Relaxed structures: Pm-3m ScAl3(111) on P213 PdGa(100)

5 cells of ScAl3(111) on 6 of PdGa(100), with [1-21] along [010]; the film is strained by +1.7% and −2.1% in the plane and +0.4% along its normal. The learned potential PET-MAD placed the film on the substrate, for up to three pairs of terminations. DFT then relaxed up to 6 Å on each side of the interface, with the rest of the substrate held and the rest of the film rigid, and the same atoms of each slab alone.

The interface (75 Al, 60 Ga, 60 Pd and 25 Sc atoms), relaxed in r2SCAN+rVV10:
220
Lattice="-9.7789 0 0 -4.8894 -14.6683 0 0 0 35.84" pbc="T T F"
Ga -12.994 -12.821 6.847
Ga -8.104 -12.821 6.847
Ga -8.104 -7.931 6.847
Ga -3.215 -7.931 6.847
Ga -8.104 -3.042 6.847
Ga -3.215 -3.042 6.847
Pd -8.997 -10.41 6.9
Pd -4.107 -10.41 6.9
Pd -8.997 -5.521 6.9
Pd -4.107 -5.521 6.9
Pd -8.997 -0.631 6.9
Pd -4.107 -0.631 6.9
Ga -11.429 -10.497 7.537
Ga -6.54 -10.497 7.537
Ga -11.429 -5.607 7.537
Ga -6.54 -5.607 7.537
Ga -6.54 -0.718 7.537
Ga -1.65 -0.718 7.537
Pd -10.517 -12.916 7.748
Pd -5.628 -12.916 7.748
Pd -10.517 -8.027 7.748
Pd -5.628 -8.027 7.748
Pd -10.517 -3.138 7.748
Pd -5.628 -3.138 7.748
Pd -12.938 -13.907 9.24
Pd -8.048 -13.907 9.24
Ga -9.029 -11.438 9.231
Ga -4.139 -11.438 9.231
Pd -8.048 -9.018 9.24
Pd -3.159 -9.018 9.24
Ga -9.029 -6.549 9.231
Ga -4.139 -6.549 9.231
Pd -8.048 -4.128 9.24
Pd -3.159 -4.128 9.24
Ga -9.029 -1.659 9.231
Ga -4.139 -1.659 9.231
Ga -10.556 -13.887 10.111
Ga -5.666 -13.887 10.111
Ga -10.556 -8.998 10.111
Ga -5.666 -8.998 10.111
Ga -10.556 -4.108 10.111
Ga -5.666 -4.108 10.111
Pd -11.517 -11.484 10.18
Pd -6.628 -11.484 10.18
Pd -11.517 -6.594 10.18
Pd -6.628 -6.594 10.18
Pd -6.628 -1.705 10.18
Pd -1.738 -1.705 10.18
Pd -9.083 -10.475 11.587
Pd -4.193 -10.475 11.587
Pd -9.083 -5.585 11.587
Pd -4.193 -5.585 11.587
Pd -9.083 -0.696 11.587
Pd -4.193 -0.696 11.587
Ga -12.991 -12.991 11.658
Ga -8.102 -12.991 11.658
Ga -8.102 -8.102 11.658
Ga -3.212 -8.102 11.658
Ga -8.102 -3.212 11.658
Ga -3.212 -3.212 11.658
Ga -11.475 -10.501 12.523
Ga -6.585 -10.511 12.54
Ga -11.469 -5.638 12.549
Ga -6.587 -5.626 12.548
Ga -6.592 -0.752 12.542
Ga -1.69 -0.765 12.547
Pd -10.486 -12.904 12.576
Pd -5.594 -12.909 12.595
Pd -10.477 -8.014 12.614
Pd -5.609 -8.009 12.594
Pd -10.476 -3.14 12.623
Pd -5.604 -3.131 12.582
Pd -8.028 -13.951 14.018
Pd -3.153 -9.051 14.034
Pd -3.149 -4.181 14.024
Pd -12.937 -13.956 14.053
Ga -9.014 -11.445 14.105
Ga -4.133 -11.446 14.077
Pd -8.046 -9.046 14.056
Ga -4.13 -6.559 14.059
Ga -9.027 -6.55 14.137
Pd -8.055 -4.175 14.069
Ga -9.027 -1.678 14.126
Ga -4.123 -1.685 14.057
Ga -10.523 -13.925 14.884
Ga -5.635 -13.931 14.933
Pd -11.492 -11.518 14.963
Pd -6.656 -11.513 15.005
Ga -10.539 -9.026 14.963
Ga -5.668 -8.963 14.973
Pd -11.525 -6.637 15.048
Ga -10.538 -4.163 14.996
Ga -5.656 -4.098 14.953
Pd -1.768 -1.77 15.03
Pd -6.649 -6.601 15.092
Pd -6.631 -1.752 15.051
Pd -4.224 -10.41 16.409
Pd -4.242 -5.554 16.416
Pd -4.225 -0.681 16.414
Ga -8.021 -12.973 16.622
Ga -12.909 -12.898 16.623
Pd -9.07 -10.434 16.563
Ga -8.09 -8.064 16.567
Ga -3.292 -8.019 16.637
Ga -8.101 -3.164 16.575
Ga -3.311 -3.164 16.627
Pd -9.065 -0.652 16.567
Pd -9.054 -5.557 16.663
Pd -5.497 -12.857 17.335
Pd -10.394 -12.85 17.318
Ga -11.59 -10.487 17.261
Ga -6.617 -10.519 17.333
Ga -11.59 -5.533 17.338
Ga -1.802 -0.577 17.256
Ga -6.625 -0.541 17.317
Pd -10.537 -8.008 17.43
Ga -6.548 -5.549 17.441
Pd -10.547 -3.04 17.407
Pd -5.616 -2.936 17.72
Pd -5.588 -8.104 17.76
Al -13.838 -14.265 19.088
Al -8.931 -11.406 19.095
Sc -8.737 -14.34 19.337
Sc -3.853 -11.312 19.345
Al -8.821 -5.511 19.331
Sc -8.704 -8.462 19.441
Sc -3.941 -5.491 19.352
Sc -8.709 -2.533 19.425
Al -11.312 -12.98 19.577
Al -6.416 -12.676 19.589
Al -11.235 -9.716 19.607
Al -3.853 -8.374 19.594
Al -11.242 -6.952 19.606
Al -1.457 -4.043 19.587
Al -3.861 -2.601 19.555
Al -1.452 -1.267 19.635
Al -6.279 -9.844 19.744
Al -6.403 -4.114 19.732
Al -6.282 -1.148 19.743
Al -6.401 -6.882 19.754
Al -12.852 -12.806 21.831
Al -7.97 -12.843 21.832
Al -10.365 -14.279 21.873
Sc -5.504 -14.307 21.861
Al -5.476 -11.379 21.881
Sc -10.394 -11.343 21.867
Al -12.851 -9.89 21.876
Al -7.964 -9.882 21.9
Al -10.376 -8.411 21.893
Al -7.983 -6.957 21.902
Al -3.075 -6.939 21.871
Sc -10.401 -5.492 21.926
Al -5.482 -5.494 21.923
Al -7.982 -4.031 21.895
Al -3.076 -4.046 21.864
Al -10.375 -2.58 21.894
Al -7.96 -1.105 21.9
Al -3.074 -1.094 21.881
Sc -5.517 -8.412 22.015
Sc -5.514 -2.581 22.008
Sc -12.045 -14.295 24.266
Al -7.152 -14.294 24.268
Al -9.601 -12.829 24.267
Al -4.713 -12.83 24.267
Al -12.042 -11.361 24.268
Sc -7.156 -11.361 24.266
Al -9.602 -9.896 24.267
Al -4.711 -9.895 24.267
Sc -12.045 -8.428 24.266
Al -7.152 -8.427 24.268
Al -9.601 -6.962 24.267
Al -4.713 -6.963 24.267
Sc -7.156 -5.494 24.266
Al -2.263 -5.493 24.268
Al -9.602 -4.029 24.267
Al -4.711 -4.028 24.267
Al -7.152 -2.56 24.268
Sc -2.266 -2.56 24.266
Al -9.601 -1.094 24.267
Al -4.713 -1.096 24.267
Al -13.683 -14.298 26.649
Sc -8.796 -14.297 26.583
Al -11.249 -12.844 26.65
Al -6.36 -12.819 26.648
Al -8.793 -11.364 26.649
Sc -3.907 -11.363 26.583
Al -11.249 -9.885 26.648
Al -6.359 -9.91 26.65
Sc -8.796 -8.43 26.583
Al -3.904 -8.43 26.649
Al -11.249 -6.977 26.65
Al -6.36 -6.951 26.648
Al -8.793 -5.497 26.649
Sc -3.907 -5.496 26.583
Al -6.359 -4.043 26.65
Al -1.47 -4.018 26.648
Sc -8.797 -2.562 26.583
Al -3.904 -2.563 26.649
Al -6.36 -1.084 26.648
Al -1.47 -1.109 26.65
Sc -5.571 -14.3 28.967
Al -12.887 -12.869 29.041
Al -7.997 -12.797 29.042
Sc -10.46 -11.366 28.967
Al -12.887 -9.863 29.042
Al -7.998 -9.935 29.041
Sc -5.571 -8.432 28.967
Al -3.108 -7.001 29.041
Al -7.997 -6.929 29.042
Sc -10.46 -5.499 28.967
Al -7.998 -4.068 29.041
Al -3.108 -3.996 29.042
Sc -5.571 -2.565 28.967
Al -7.997 -1.062 29.042
Al -3.108 -1.134 29.041
Al -10.458 -14.301 29.06
Al -5.568 -11.367 29.06
Al -10.458 -8.433 29.06
Al -5.568 -5.5 29.06
Al -10.458 -2.566 29.06

The strained slab of Pm-3m ScAl3(111) alone (75 Al and 25 Sc atoms), relaxed in r2SCAN+rVV10:
100
Lattice="-9.7789 0 0 -4.8894 -14.6683 0 0 0 23.04" pbc="T T F"
Al -13.698 -14.289 6.67
Al -11.273 -12.857 6.689
Al -6.382 -12.79 6.69
Al -8.809 -11.355 6.67
Al -11.272 -9.857 6.69
Al -6.383 -9.923 6.689
Al -3.919 -8.422 6.669
Al -11.273 -6.989 6.689
Al -6.382 -6.923 6.69
Al -8.809 -5.488 6.669
Al -6.383 -4.056 6.689
Al -1.493 -3.99 6.69
Al -3.919 -2.554 6.669
Al -6.382 -1.056 6.69
Al -1.494 -1.122 6.689
Sc -8.811 -14.288 6.828
Sc -3.922 -11.355 6.828
Sc -8.811 -8.421 6.828
Sc -3.922 -5.487 6.828
Sc -8.811 -2.554 6.828
Al -10.476 -14.297 9.128
Al -12.893 -12.848 9.122
Al -8.001 -12.806 9.129
Al -5.587 -11.363 9.128
Al -12.89 -9.872 9.129
Al -8.004 -9.914 9.122
Al -10.476 -8.43 9.128
Al -3.114 -6.98 9.122
Al -8.001 -6.938 9.129
Al -5.587 -5.496 9.128
Al -8.004 -4.047 9.122
Al -3.112 -4.005 9.129
Al -10.476 -2.562 9.128
Al -8.001 -1.071 9.129
Al -3.114 -1.113 9.122
Sc -5.569 -14.295 9.187
Sc -10.458 -11.361 9.187
Sc -5.569 -8.428 9.187
Sc -10.458 -5.494 9.187
Sc -5.569 -2.561 9.187
Sc -12.096 -14.296 11.518
Al -7.203 -14.295 11.52
Al -9.651 -12.829 11.52
Al -4.764 -12.831 11.52
Al -12.092 -11.361 11.52
Sc -7.207 -11.362 11.518
Al -9.653 -9.897 11.52
Al -4.762 -9.896 11.52
Sc -12.096 -8.428 11.518
Al -7.203 -8.427 11.52
Al -9.651 -6.962 11.52
Al -4.764 -6.963 11.52
Sc -7.207 -5.495 11.518
Al -2.314 -5.494 11.52
Al -9.653 -4.03 11.52
Al -4.762 -4.029 11.52
Al -7.203 -2.56 11.52
Sc -2.317 -2.561 11.518
Al -9.651 -1.095 11.52
Al -4.764 -1.096 11.52
Sc -8.847 -14.297 13.836
Sc -3.958 -11.364 13.836
Sc -8.847 -8.43 13.836
Sc -3.958 -5.496 13.836
Sc -8.847 -2.563 13.836
Al -13.734 -14.298 13.901
Al -11.3 -12.844 13.902
Al -6.41 -12.819 13.901
Al -8.844 -11.364 13.901
Al -11.3 -9.885 13.901
Al -6.41 -9.911 13.902
Al -3.955 -8.431 13.901
Al -11.3 -6.977 13.902
Al -6.41 -6.952 13.901
Al -8.844 -5.497 13.901
Al -6.41 -4.043 13.902
Al -1.521 -4.018 13.901
Al -3.955 -2.563 13.901
Al -6.41 -1.084 13.901
Al -1.521 -1.109 13.902
Sc -5.622 -14.3 16.22
Sc -10.511 -11.366 16.22
Sc -5.622 -8.433 16.22
Sc -10.511 -5.499 16.22
Sc -5.622 -2.565 16.22
Al -10.509 -14.301 16.312
Al -12.938 -12.869 16.294
Al -8.048 -12.797 16.295
Al -5.619 -11.367 16.312
Al -12.937 -9.863 16.295
Al -8.049 -9.935 16.294
Al -10.509 -8.434 16.312
Al -3.159 -7.002 16.294
Al -8.048 -6.93 16.295
Al -5.619 -5.5 16.312
Al -8.049 -4.068 16.294
Al -3.159 -3.996 16.295
Al -10.509 -2.566 16.312
Al -8.048 -1.062 16.295
Al -3.159 -1.134 16.294
